Relaxed point defects in GeCoNi6 (Fm-3m)

Each is one defect in a periodic cell, named by the atoms that it adds and removes. Nearby atoms may have rearranged, and its site needn't be the most stable one. Unless it was free, the lattice is the bulk crystal's, which may come from another functional.

One interstitial H atom (Co8Ge8HNi48, net moment 38.8 μB), relaxed in r2SCAN with the lattice free:
65
Lattice="7.0372 0 -7.0372 -7.0372 -7.0372 0 0 7.0372 -7.0372" pbc="T T T"
Ge 3.514 3.511 -14.058
Ni 5.266 5.263 -14.065
Ge 7.018 7.015 -14.058
Ni 1.748 1.745 -14.035
Ni 1.748 -0.017 -12.304
Ni -0.014 1.745 -12.304
Ni 3.509 1.744 -12.304
Ni 1.747 3.506 -12.304
Ni 5.266 3.504 -12.306
Ni 3.507 5.263 -12.306
Ni 7.025 5.263 -12.306
Ni 5.266 7.022 -12.306
Ge 7.018 3.511 -10.555
Ge 3.514 7.015 -10.555
Ni 1.748 -1.771 -10.549
Co -0.011 -0.014 -10.547
Ge 3.507 -0.015 -10.547
Ni -1.768 1.745 -10.549
Ni 1.748 1.745 -10.547
Ni 5.264 1.744 -10.549
Ge -0.012 3.504 -10.547
Co 3.506 3.503 -10.547
Ni 1.747 5.261 -10.549
Ni 5.266 5.263 -10.548
Ni 1.748 -3.503 -8.788
Ni -0.014 -1.771 -8.787
Ni 3.509 -1.771 -8.788
Ni -1.768 -0.017 -8.787
Ni 1.748 -0.015 -8.788
Ni 5.264 -0.017 -8.788
Ni -3.5 1.745 -8.788
Ni -0.012 1.745 -8.788
Ni 3.507 1.745 -8.788
Ni 6.995 1.745 -8.788
Ni -1.768 3.506 -8.788
Ni 1.748 3.504 -8.788
Ni 5.264 3.506 -8.787
Ni -0.014 5.261 -8.788
Ni 3.509 5.261 -8.787
Ni 1.748 6.992 -8.788
Co -0.022 -3.523 -7.018
Ni -1.771 -1.774 -7.028
Ni 1.747 -1.771 -7.026
Co -3.52 -0.025 -7.018
Ge -0.012 -0.015 -7.029
Co 3.506 -0.014 -7.029
Ni -1.768 1.744 -7.026
Ni 1.748 1.745 -7.029
Ni 5.264 1.745 -7.026
Co -0.011 3.503 -7.029
Ge 3.507 3.504 -7.029
Ni 1.748 5.261 -7.026
Ni -1.771 -3.533 -5.269
Ni -3.53 -1.774 -5.269
Ni -0.012 -1.774 -5.269
Ni -1.771 -0.015 -5.269
Ni 1.747 -0.017 -5.272
Ni -0.014 1.744 -5.272
Ni 3.509 1.745 -5.272
Ni 1.748 3.506 -5.272
Co -3.52 -3.523 -3.52
Ni -1.771 -1.774 -3.51
Co -0.022 -0.025 -3.52
Ni 1.748 1.745 -3.54
H -5.29 -5.293 -1.751
